Relaxed crystal structures

RaCrO4 (I41/a), relaxed in r2SCAN:
{"group": "I4_1/a", "origin": 2, "cell": {"a": 5.381, "c": 13.724}, "sites": [["Ra", "4a", 0, 0.25, 0.125], ["Cr", "4b", 0, 0.25, 0.625], ["O", "16f", 0.0492, 0.0034, 0.6926]]}

MgCrO4 (I41/a), relaxed in r2SCAN:
{"group": "I4_1/a", "origin": 2, "cell": {"a": 4.733, "c": 11.108}, "sites": [["Mg", "4a", 0, 0.25, 0.125], ["Cr", "4b", 0, 0.25, 0.625], ["O", "16f", 0.153, -0.0054, 0.7024]]}

CdCrO4 (I41/a), relaxed in r2SCAN:
{"group": "I4_1/a", "origin": 2, "cell": {"a": 4.943, "c": 11.535}, "sites": [["Cd", "4a", 0, 0.25, 0.125], ["Cr", "4b", 0, 0.25, 0.625], ["O", "16f", 0.135, 0.0046, 0.7028]]}
